Relaxed surfaces of Nb3Ge2 (P63/mcm)

Miller indices refer to the conventional cell with roughly a = 7.8 Å, c = 16.1 Å. A slab's termination, or an adsorbate's site, needn't be the most stable one. Unless it was free, the lattice is the bulk crystal's, which may come from another functional.

A (0001) slab with H added as an adsorbate (40 Ge, 1 H and 60 Nb atoms), relaxed in r2SCAN with the first 81 atoms held:
101
Lattice="7.7535 0 0 0 13.4295 0 0 0 30.8998" pbc="T T F"
Ge 0.986 11.81 5.634
Nb 0.236 9.195 6.227
Nb 3.616 11.287 6.23
Ge 5.402 9.409 7.027
Ge 4.72 0.027 7.298
Ge 0.848 6.772 7.298
Ge 1.573 2.668 7.565
Ge 5.457 4.127 7.565
Nb 5.789 6.826 7.735
Nb 2.945 8.438 7.713
Nb 6.786 11.759 7.658
Nb 1.976 13.426 7.669
Ge 1.555 10.772 7.823
Nb 7.043 1.28 7.991
Nb 3.156 5.483 7.99
Nb 3.934 2.253 8.674
Nb 0.056 4.55 8.681
Nb 7.672 8.964 8.798
Nb 3.93 11.19 8.812
Nb 4.679 8.156 9.913
Ge 3.133 0.035 10.14
Ge 6.235 2.722 10.142
Nb 0.781 12.085 10.093
Nb 5.895 0.018 10.196
Nb 0.96 1.659 10.226
Ge 2.349 4.053 10.158
Nb 4.822 5.102 10.224
Ge 6.974 6.72 10.185
Nb 1.961 6.761 10.151
Ge 2.271 9.469 10.209
Ge 6.161 10.717 10.179
Nb 3.903 2.262 11.472
Nb 0.024 4.501 11.477
Nb 7.729 8.977 11.558
Nb 3.859 11.222 11.563
Nb 2.064 0.032 12.721
Nb 6.735 1.804 12.73
Nb 2.86 4.963 12.733
Nb 5.934 6.731 12.741
Nb 2.844 8.516 12.721
Nb 6.711 11.656 12.734
Ge 4.755 0.021 12.868
Ge 1.52 2.633 12.86
Ge 5.393 4.129 12.861
Ge 0.876 6.74 12.868
Ge 5.355 9.327 12.866
Ge 1.486 10.855 12.872
Ge 0.003 0.026 14.193
Nb 3.885 2.259 14.17
Nb 0.01 4.501 14.17
Ge 3.874 6.74 14.207
Nb 7.745 8.974 14.23
Nb 3.866 11.215 14.229
Ge 3.001 0.025 15.531
Ge 6.275 2.613 15.533
Ge 2.391 4.141 15.528
Ge 6.876 6.736 15.532
Ge 2.356 9.348 15.539
Ge 6.237 10.844 15.539
Nb 5.696 0.016 15.659
Nb 1.032 1.801 15.679
Nb 4.92 4.941 15.666
Nb 1.813 6.747 15.679
Nb 4.895 8.518 15.67
Nb 1.017 11.678 15.666
Nb 3.901 2.263 16.842
Nb 0.018 4.507 16.837
Nb 7.727 8.977 16.927
Nb 3.853 11.215 16.922
Nb 1.916 0.047 18.249
Ge 4.657 0.006 18.215
Ge 1.605 2.754 18.191
Ge 5.469 4.002 18.221
Nb 5.735 6.733 18.203
Nb 2.917 8.374 18.174
Ge 1.528 10.768 18.242
Nb 6.808 11.817 18.175
Nb 3.095 5.37 18.307
Ge 0.744 6.75 18.26
Ge 5.395 9.437 18.258
Nb 6.951 1.441 18.487
Nb 3.947 2.262 19.596
Nb 7.701 4.475 19.587
Nb 7.702 8.969 19.721
Nb 3.817 11.263 19.718
Nb 4.589 8.001 20.409
Nb 0.735 12.174 20.417
Ge 2.313 4.058 20.584
Nb 5.842 0.097 20.681
Nb 0.92 1.709 20.707
Nb 4.83 5.056 20.738
Nb 1.906 6.716 20.73
Ge 2.306 9.384 20.84
Ge 6.164 10.818 20.824
Ge 3.06 0.066 21.087
Ge 6.91 6.74 21.1
Ge 6.205 2.724 21.35
H 7.669 0.159 21.534
Nb 3.647 2.478 22.174
Nb 0.247 4.569 22.173
Ge 2.881 5.091 22.769

A (0001) slab with H added as an adsorbate (40 Ge, 1 H and 60 Nb atoms), relaxed in r2SCAN with the first 81 atoms held:
101
Lattice="7.7535 0 0 0 13.4295 0 0 0 30.8998" pbc="T T F"
Ge 0.986 11.81 5.634
Nb 0.236 9.195 6.227
Nb 3.616 11.287 6.23
Ge 5.402 9.409 7.027
Ge 4.72 0.027 7.298
Ge 0.848 6.772 7.298
Ge 1.573 2.668 7.565
Ge 5.457 4.127 7.565
Nb 5.789 6.826 7.735
Nb 2.945 8.438 7.713
Nb 6.786 11.759 7.658
Nb 1.976 13.426 7.669
Ge 1.555 10.772 7.823
Nb 7.043 1.28 7.991
Nb 3.156 5.483 7.99
Nb 3.934 2.253 8.674
Nb 0.056 4.55 8.681
Nb 7.672 8.964 8.798
Nb 3.93 11.19 8.812
Nb 4.679 8.156 9.913
Ge 3.133 0.035 10.14
Ge 6.235 2.722 10.142
Nb 0.781 12.085 10.093
Nb 5.895 0.018 10.196
Nb 0.96 1.659 10.226
Ge 2.349 4.053 10.158
Nb 4.822 5.102 10.224
Ge 6.974 6.72 10.185
Nb 1.961 6.761 10.151
Ge 2.271 9.469 10.209
Ge 6.161 10.717 10.179
Nb 3.903 2.262 11.472
Nb 0.024 4.501 11.477
Nb 7.729 8.977 11.558
Nb 3.859 11.222 11.563
Nb 2.064 0.032 12.721
Nb 6.735 1.804 12.73
Nb 2.86 4.963 12.733
Nb 5.934 6.731 12.741
Nb 2.844 8.516 12.721
Nb 6.711 11.656 12.734
Ge 4.755 0.021 12.868
Ge 1.52 2.633 12.86
Ge 5.393 4.129 12.861
Ge 0.876 6.74 12.868
Ge 5.355 9.327 12.866
Ge 1.486 10.855 12.872
Ge 0.003 0.026 14.193
Nb 3.885 2.259 14.17
Nb 0.01 4.501 14.17
Ge 3.874 6.74 14.207
Nb 7.745 8.974 14.23
Nb 3.866 11.215 14.229
Ge 3.001 0.025 15.531
Ge 6.275 2.613 15.533
Ge 2.391 4.141 15.528
Ge 6.876 6.736 15.532
Ge 2.356 9.348 15.539
Ge 6.237 10.844 15.539
Nb 5.696 0.016 15.659
Nb 1.032 1.801 15.679
Nb 4.92 4.941 15.666
Nb 1.813 6.747 15.679
Nb 4.895 8.518 15.67
Nb 1.017 11.678 15.666
Nb 3.901 2.263 16.842
Nb 0.018 4.507 16.837
Nb 7.727 8.977 16.927
Nb 3.853 11.215 16.922
Nb 1.916 0.047 18.249
Ge 4.657 0.006 18.215
Ge 1.605 2.754 18.191
Ge 5.469 4.002 18.221
Nb 5.735 6.733 18.203
Nb 2.917 8.374 18.174
Ge 1.528 10.768 18.242
Nb 6.808 11.817 18.175
Nb 3.095 5.37 18.307
Ge 0.744 6.75 18.26
Ge 5.395 9.437 18.258
Nb 6.951 1.441 18.487
Nb 3.958 2.24 19.611
Nb 7.714 4.476 19.591
Nb 7.696 8.954 19.731
Nb 3.822 11.26 19.718
Nb 4.61 7.988 20.42
Nb 0.71 12.213 20.395
Ge 2.378 4.13 20.499
Nb 5.821 0.102 20.663
Nb 1.906 6.75 20.732
Nb 1.004 1.792 20.771
Nb 4.887 5.055 20.759
Ge 2.311 9.395 20.832
Ge 6.178 10.824 20.827
Ge 3.037 0.037 21.079
Ge 6.951 6.711 21.135
Ge 6.179 2.681 21.314
Nb 3.452 2.501 22.189
Nb 0.362 4.401 22.169
H 1.376 2.529 22.598
Ge 2.941 5.173 22.712

A (0001) slab with N added as an adsorbate (40 Ge, 1 N and 60 Nb atoms), relaxed in r2SCAN with the first 81 atoms held:
101
Lattice="7.7535 0 0 0 13.4295 0 0 0 30.8998" pbc="T T F"
Ge 0.986 11.81 5.634
Nb 0.236 9.195 6.227
Nb 3.616 11.287 6.23
Ge 5.402 9.409 7.027
Ge 4.72 0.027 7.298
Ge 0.848 6.772 7.298
Ge 1.573 2.668 7.565
Ge 5.457 4.127 7.565
Nb 5.789 6.826 7.735
Nb 2.945 8.438 7.713
Nb 6.786 11.759 7.658
Nb 1.976 13.426 7.669
Ge 1.555 10.772 7.823
Nb 7.043 1.28 7.991
Nb 3.156 5.483 7.99
Nb 3.934 2.253 8.674
Nb 0.056 4.55 8.681
Nb 7.672 8.964 8.798
Nb 3.93 11.19 8.812
Nb 4.679 8.156 9.913
Ge 3.133 0.035 10.14
Ge 6.235 2.722 10.142
Nb 0.781 12.085 10.093
Nb 5.895 0.018 10.196
Nb 0.96 1.659 10.226
Ge 2.349 4.053 10.158
Nb 4.822 5.102 10.224
Ge 6.974 6.72 10.185
Nb 1.961 6.761 10.151
Ge 2.271 9.469 10.209
Ge 6.161 10.717 10.179
Nb 3.903 2.262 11.472
Nb 0.024 4.501 11.477
Nb 7.729 8.977 11.558
Nb 3.859 11.222 11.563
Nb 2.064 0.032 12.721
Nb 6.735 1.804 12.73
Nb 2.86 4.963 12.733
Nb 5.934 6.731 12.741
Nb 2.844 8.516 12.721
Nb 6.711 11.656 12.734
Ge 4.755 0.021 12.868
Ge 1.52 2.633 12.86
Ge 5.393 4.129 12.861
Ge 0.876 6.74 12.868
Ge 5.355 9.327 12.866
Ge 1.486 10.855 12.872
Ge 0.003 0.026 14.193
Nb 3.885 2.259 14.17
Nb 0.01 4.501 14.17
Ge 3.874 6.74 14.207
Nb 7.745 8.974 14.23
Nb 3.866 11.215 14.229
Ge 3.001 0.025 15.531
Ge 6.275 2.613 15.533
Ge 2.391 4.141 15.528
Ge 6.876 6.736 15.532
Ge 2.356 9.348 15.539
Ge 6.237 10.844 15.539
Nb 5.696 0.016 15.659
Nb 1.032 1.801 15.679
Nb 4.92 4.941 15.666
Nb 1.813 6.747 15.679
Nb 4.895 8.518 15.67
Nb 1.017 11.678 15.666
Nb 3.901 2.263 16.842
Nb 0.018 4.507 16.837
Nb 7.727 8.977 16.927
Nb 3.853 11.215 16.922
Nb 1.916 0.047 18.249
Ge 4.657 0.006 18.215
Ge 1.605 2.754 18.191
Ge 5.469 4.002 18.221
Nb 5.735 6.733 18.203
Nb 2.917 8.374 18.174
Ge 1.528 10.768 18.242
Nb 6.808 11.817 18.175
Nb 3.095 5.37 18.307
Ge 0.744 6.75 18.26
Ge 5.395 9.437 18.258
Nb 6.951 1.441 18.487
Nb 3.952 2.265 19.574
Nb 7.716 4.484 19.577
Nb 7.705 8.91 19.715
Nb 3.823 11.224 19.707
Nb 4.583 7.995 20.414
Ge 2.316 4.033 20.585
Nb 0.815 11.989 20.56
Nb 5.933 0.05 20.717
Nb 4.823 5.077 20.73
Nb 1.911 6.702 20.728
Nb 0.91 1.612 20.794
Ge 2.291 9.381 20.847
Ge 6.137 10.712 20.771
Ge 3.158 0.045 21.027
Ge 6.907 6.726 21.119
Ge 6.189 2.78 21.287
N 7.748 0.043 21.571
Nb 3.672 2.447 22.154
Nb 0.27 4.555 22.163
Ge 2.897 5.072 22.764

A (0001) slab with N added as an adsorbate (40 Ge, 1 N and 60 Nb atoms), relaxed in r2SCAN with the first 81 atoms held:
101
Lattice="7.7535 0 0 0 13.4295 0 0 0 30.8998" pbc="T T F"
Ge 0.986 11.81 5.634
Nb 0.236 9.195 6.227
Nb 3.616 11.287 6.23
Ge 5.402 9.409 7.027
Ge 4.72 0.027 7.298
Ge 0.848 6.772 7.298
Ge 1.573 2.668 7.565
Ge 5.457 4.127 7.565
Nb 5.789 6.826 7.735
Nb 2.945 8.438 7.713
Nb 6.786 11.759 7.658
Nb 1.976 13.426 7.669
Ge 1.555 10.772 7.823
Nb 7.043 1.28 7.991
Nb 3.156 5.483 7.99
Nb 3.934 2.253 8.674
Nb 0.056 4.55 8.681
Nb 7.672 8.964 8.798
Nb 3.93 11.19 8.812
Nb 4.679 8.156 9.913
Ge 3.133 0.035 10.14
Ge 6.235 2.722 10.142
Nb 0.781 12.085 10.093
Nb 5.895 0.018 10.196
Nb 0.96 1.659 10.226
Ge 2.349 4.053 10.158
Nb 4.822 5.102 10.224
Ge 6.974 6.72 10.185
Nb 1.961 6.761 10.151
Ge 2.271 9.469 10.209
Ge 6.161 10.717 10.179
Nb 3.903 2.262 11.472
Nb 0.024 4.501 11.477
Nb 7.729 8.977 11.558
Nb 3.859 11.222 11.563
Nb 2.064 0.032 12.721
Nb 6.735 1.804 12.73
Nb 2.86 4.963 12.733
Nb 5.934 6.731 12.741
Nb 2.844 8.516 12.721
Nb 6.711 11.656 12.734
Ge 4.755 0.021 12.868
Ge 1.52 2.633 12.86
Ge 5.393 4.129 12.861
Ge 0.876 6.74 12.868
Ge 5.355 9.327 12.866
Ge 1.486 10.855 12.872
Ge 0.003 0.026 14.193
Nb 3.885 2.259 14.17
Nb 0.01 4.501 14.17
Ge 3.874 6.74 14.207
Nb 7.745 8.974 14.23
Nb 3.866 11.215 14.229
Ge 3.001 0.025 15.531
Ge 6.275 2.613 15.533
Ge 2.391 4.141 15.528
Ge 6.876 6.736 15.532
Ge 2.356 9.348 15.539
Ge 6.237 10.844 15.539
Nb 5.696 0.016 15.659
Nb 1.032 1.801 15.679
Nb 4.92 4.941 15.666
Nb 1.813 6.747 15.679
Nb 4.895 8.518 15.67
Nb 1.017 11.678 15.666
Nb 3.901 2.263 16.842
Nb 0.018 4.507 16.837
Nb 7.727 8.977 16.927
Nb 3.853 11.215 16.922
Nb 1.916 0.047 18.249
Ge 4.657 0.006 18.215
Ge 1.605 2.754 18.191
Ge 5.469 4.002 18.221
Nb 5.735 6.733 18.203
Nb 2.917 8.374 18.174
Ge 1.528 10.768 18.242
Nb 6.808 11.817 18.175
Nb 3.095 5.37 18.307
Ge 0.744 6.75 18.26
Ge 5.395 9.437 18.258
Nb 6.951 1.441 18.487
Nb 3.962 2.251 19.583
Nb 7.714 4.478 19.572
Nb 7.7 9.007 19.704
Nb 3.833 11.3 19.71
Nb 0.726 12.211 20.416
Ge 2.325 4.037 20.581
Nb 4.628 8.13 20.57
Nb 5.846 0.125 20.676
Nb 0.949 1.704 20.685
Nb 4.862 5.079 20.8
Nb 1.958 6.728 20.76
Ge 2.265 9.488 20.778
Ge 6.168 10.841 20.839
Ge 6.967 6.786 20.995
Ge 3.049 0.075 21.113
Ge 6.292 2.706 21.354
N 3.789 6.643 21.663
Nb 3.743 2.502 22.138
Nb 0.269 4.66 22.13
Ge 2.896 5.081 22.875

A (0001) slab (40 Ge and 60 Nb atoms), relaxed in HSE06+D4 with the first 81 atoms held:
100
Lattice="7.7535 0 0 0 13.4295 0 0 0 30.8998" pbc="T T F"
Ge 0.986 11.81 5.634
Nb 0.236 9.195 6.227
Nb 3.616 11.287 6.23
Ge 5.402 9.409 7.027
Ge 4.72 0.027 7.298
Ge 0.848 6.772 7.298
Ge 1.573 2.668 7.565
Ge 5.457 4.127 7.565
Nb 5.789 6.826 7.735
Nb 2.945 8.438 7.713
Nb 6.786 11.759 7.658
Nb 1.976 13.426 7.669
Ge 1.555 10.772 7.823
Nb 7.043 1.28 7.991
Nb 3.156 5.483 7.99
Nb 3.934 2.253 8.674
Nb 0.056 4.55 8.681
Nb 7.672 8.964 8.798
Nb 3.93 11.19 8.812
Nb 4.679 8.156 9.913
Ge 3.133 0.035 10.14
Ge 6.235 2.722 10.142
Nb 0.781 12.085 10.093
Nb 5.895 0.018 10.196
Nb 0.96 1.659 10.226
Ge 2.349 4.053 10.158
Nb 4.822 5.102 10.224
Ge 6.974 6.72 10.185
Nb 1.961 6.761 10.151
Ge 2.271 9.469 10.209
Ge 6.161 10.717 10.179
Nb 3.903 2.262 11.472
Nb 0.024 4.501 11.477
Nb 7.729 8.977 11.558
Nb 3.859 11.222 11.563
Nb 2.064 0.032 12.721
Nb 6.735 1.804 12.73
Nb 2.86 4.963 12.733
Nb 5.934 6.731 12.741
Nb 2.844 8.516 12.721
Nb 6.711 11.656 12.734
Ge 4.755 0.021 12.868
Ge 1.52 2.633 12.86
Ge 5.393 4.129 12.861
Ge 0.876 6.74 12.868
Ge 5.355 9.327 12.866
Ge 1.486 10.855 12.872
Ge 0.003 0.026 14.193
Nb 3.885 2.259 14.17
Nb 0.01 4.501 14.17
Ge 3.874 6.74 14.207
Nb 7.745 8.974 14.23
Nb 3.866 11.215 14.229
Ge 3.001 0.025 15.531
Ge 6.275 2.613 15.533
Ge 2.391 4.141 15.528
Ge 6.876 6.736 15.532
Ge 2.356 9.348 15.539
Ge 6.237 10.844 15.539
Nb 5.696 0.016 15.659
Nb 1.032 1.801 15.679
Nb 4.92 4.941 15.666
Nb 1.813 6.747 15.679
Nb 4.895 8.518 15.67
Nb 1.017 11.678 15.666
Nb 3.901 2.263 16.842
Nb 0.018 4.507 16.837
Nb 7.727 8.977 16.927
Nb 3.853 11.215 16.922
Nb 1.916 0.047 18.249
Ge 4.657 0.006 18.215
Ge 1.605 2.754 18.191
Ge 5.469 4.002 18.221
Nb 5.735 6.733 18.203
Nb 2.917 8.374 18.174
Ge 1.528 10.768 18.242
Nb 6.808 11.817 18.175
Nb 3.095 5.37 18.307
Ge 0.744 6.75 18.26
Ge 5.395 9.437 18.258
Nb 6.951 1.441 18.487
Nb 3.954 2.251 19.574
Nb 7.699 4.471 19.558
Nb 7.703 8.962 19.687
Nb 3.822 11.264 19.684
Nb 4.573 7.973 20.37
Nb 0.709 12.21 20.378
Ge 2.317 4.048 20.532
Nb 5.844 0.113 20.636
Nb 0.937 1.728 20.659
Nb 4.838 5.03 20.701
Nb 1.9 6.689 20.701
Ge 2.3 9.374 20.786
Ge 6.17 10.833 20.785
Ge 3.027 0.06 21.034
Ge 6.905 6.724 21.025
Ge 6.226 2.691 21.287
Nb 3.64 2.484 22.126
Nb 0.257 4.559 22.118
Ge 2.889 5.089 22.712

A (0001) slab with H added as an adsorbate (40 Ge, 1 H and 60 Nb atoms), relaxed in HSE06+D4 with the first 81 atoms held:
101
Lattice="7.7535 0 0 0 13.4295 0 0 0 30.8998" pbc="T T F"
Ge 0.986 11.81 5.634
Nb 0.236 9.195 6.227
Nb 3.616 11.287 6.23
Ge 5.402 9.409 7.027
Ge 4.72 0.027 7.298
Ge 0.848 6.772 7.298
Ge 1.573 2.668 7.565
Ge 5.457 4.127 7.565
Nb 5.789 6.826 7.735
Nb 2.945 8.438 7.713
Nb 6.786 11.759 7.658
Nb 1.976 13.426 7.669
Ge 1.555 10.772 7.823
Nb 7.043 1.28 7.991
Nb 3.156 5.483 7.99
Nb 3.934 2.253 8.674
Nb 0.056 4.55 8.681
Nb 7.672 8.964 8.798
Nb 3.93 11.19 8.812
Nb 4.679 8.156 9.913
Ge 3.133 0.035 10.14
Ge 6.235 2.722 10.142
Nb 0.781 12.085 10.093
Nb 5.895 0.018 10.196
Nb 0.96 1.659 10.226
Ge 2.349 4.053 10.158
Nb 4.822 5.102 10.224
Ge 6.974 6.72 10.185
Nb 1.961 6.761 10.151
Ge 2.271 9.469 10.209
Ge 6.161 10.717 10.179
Nb 3.903 2.262 11.472
Nb 0.024 4.501 11.477
Nb 7.729 8.977 11.558
Nb 3.859 11.222 11.563
Nb 2.064 0.032 12.721
Nb 6.735 1.804 12.73
Nb 2.86 4.963 12.733
Nb 5.934 6.731 12.741
Nb 2.844 8.516 12.721
Nb 6.711 11.656 12.734
Ge 4.755 0.021 12.868
Ge 1.52 2.633 12.86
Ge 5.393 4.129 12.861
Ge 0.876 6.74 12.868
Ge 5.355 9.327 12.866
Ge 1.486 10.855 12.872
Ge 0.003 0.026 14.193
Nb 3.885 2.259 14.17
Nb 0.01 4.501 14.17
Ge 3.874 6.74 14.207
Nb 7.745 8.974 14.23
Nb 3.866 11.215 14.229
Ge 3.001 0.025 15.531
Ge 6.275 2.613 15.533
Ge 2.391 4.141 15.528
Ge 6.876 6.736 15.532
Ge 2.356 9.348 15.539
Ge 6.237 10.844 15.539
Nb 5.696 0.016 15.659
Nb 1.032 1.801 15.679
Nb 4.92 4.941 15.666
Nb 1.813 6.747 15.679
Nb 4.895 8.518 15.67
Nb 1.017 11.678 15.666
Nb 3.901 2.263 16.842
Nb 0.018 4.507 16.837
Nb 7.727 8.977 16.927
Nb 3.853 11.215 16.922
Nb 1.916 0.047 18.249
Ge 4.657 0.006 18.215
Ge 1.605 2.754 18.191
Ge 5.469 4.002 18.221
Nb 5.735 6.733 18.203
Nb 2.917 8.374 18.174
Ge 1.528 10.768 18.242
Nb 6.808 11.817 18.175
Nb 3.095 5.37 18.307
Ge 0.744 6.75 18.26
Ge 5.395 9.437 18.258
Nb 6.951 1.441 18.487
Nb 3.943 2.265 19.569
Nb 7.702 4.47 19.557
Nb 7.711 8.969 19.685
Nb 3.819 11.262 19.685
Nb 4.58 7.982 20.369
Nb 0.72 12.195 20.381
Ge 2.308 4.044 20.544
Nb 5.847 0.104 20.651
Nb 0.92 1.713 20.674
Nb 4.821 5.042 20.7
Nb 1.912 6.691 20.692
Ge 2.307 9.374 20.793
Ge 6.16 10.811 20.775
Ge 3.06 0.073 21.018
Ge 6.908 6.723 21.015
Ge 6.208 2.722 21.269
H 7.666 0.175 21.49
Nb 3.658 2.479 22.127
Nb 0.241 4.565 22.124
Ge 2.886 5.088 22.712

A (0001) slab with N added as an adsorbate (40 Ge, 1 N and 60 Nb atoms), relaxed in HSE06+D4 with the first 81 atoms held:
101
Lattice="7.7535 0 0 0 13.4295 0 0 0 30.8998" pbc="T T F"
Ge 0.986 11.81 5.634
Nb 0.236 9.195 6.227
Nb 3.616 11.287 6.23
Ge 5.402 9.409 7.027
Ge 4.72 0.027 7.298
Ge 0.848 6.772 7.298
Ge 1.573 2.668 7.565
Ge 5.457 4.127 7.565
Nb 5.789 6.826 7.735
Nb 2.945 8.438 7.713
Nb 6.786 11.759 7.658
Nb 1.976 13.426 7.669
Ge 1.555 10.772 7.823
Nb 7.043 1.28 7.991
Nb 3.156 5.483 7.99
Nb 3.934 2.253 8.674
Nb 0.056 4.55 8.681
Nb 7.672 8.964 8.798
Nb 3.93 11.19 8.812
Nb 4.679 8.156 9.913
Ge 3.133 0.035 10.14
Ge 6.235 2.722 10.142
Nb 0.781 12.085 10.093
Nb 5.895 0.018 10.196
Nb 0.96 1.659 10.226
Ge 2.349 4.053 10.158
Nb 4.822 5.102 10.224
Ge 6.974 6.72 10.185
Nb 1.961 6.761 10.151
Ge 2.271 9.469 10.209
Ge 6.161 10.717 10.179
Nb 3.903 2.262 11.472
Nb 0.024 4.501 11.477
Nb 7.729 8.977 11.558
Nb 3.859 11.222 11.563
Nb 2.064 0.032 12.721
Nb 6.735 1.804 12.73
Nb 2.86 4.963 12.733
Nb 5.934 6.731 12.741
Nb 2.844 8.516 12.721
Nb 6.711 11.656 12.734
Ge 4.755 0.021 12.868
Ge 1.52 2.633 12.86
Ge 5.393 4.129 12.861
Ge 0.876 6.74 12.868
Ge 5.355 9.327 12.866
Ge 1.486 10.855 12.872
Ge 0.003 0.026 14.193
Nb 3.885 2.259 14.17
Nb 0.01 4.501 14.17
Ge 3.874 6.74 14.207
Nb 7.745 8.974 14.23
Nb 3.866 11.215 14.229
Ge 3.001 0.025 15.531
Ge 6.275 2.613 15.533
Ge 2.391 4.141 15.528
Ge 6.876 6.736 15.532
Ge 2.356 9.348 15.539
Ge 6.237 10.844 15.539
Nb 5.696 0.016 15.659
Nb 1.032 1.801 15.679
Nb 4.92 4.941 15.666
Nb 1.813 6.747 15.679
Nb 4.895 8.518 15.67
Nb 1.017 11.678 15.666
Nb 3.901 2.263 16.842
Nb 0.018 4.507 16.837
Nb 7.727 8.977 16.927
Nb 3.853 11.215 16.922
Nb 1.916 0.047 18.249
Ge 4.657 0.006 18.215
Ge 1.605 2.754 18.191
Ge 5.469 4.002 18.221
Nb 5.735 6.733 18.203
Nb 2.917 8.374 18.174
Ge 1.528 10.768 18.242
Nb 6.808 11.817 18.175
Nb 3.095 5.37 18.307
Ge 0.744 6.75 18.26
Ge 5.395 9.437 18.258
Nb 6.951 1.441 18.487
Nb 3.945 2.27 19.546
Nb 7.715 4.478 19.547
Nb 7.71 8.911 19.677
Nb 3.823 11.23 19.671
Nb 4.571 7.98 20.376
Ge 2.308 4.026 20.543
Nb 0.796 12.019 20.514
Nb 5.932 0.057 20.688
Nb 4.815 5.068 20.687
Nb 1.908 6.684 20.695
Ge 6.131 10.709 20.726
Nb 0.904 1.619 20.756
Ge 2.286 9.379 20.793
Ge 3.151 0.057 20.961
Ge 6.901 6.711 21.039
Ge 6.184 2.779 21.211
N 7.738 0.061 21.518
Nb 3.671 2.456 22.108
Nb 0.266 4.55 22.112
Ge 2.897 5.078 22.707
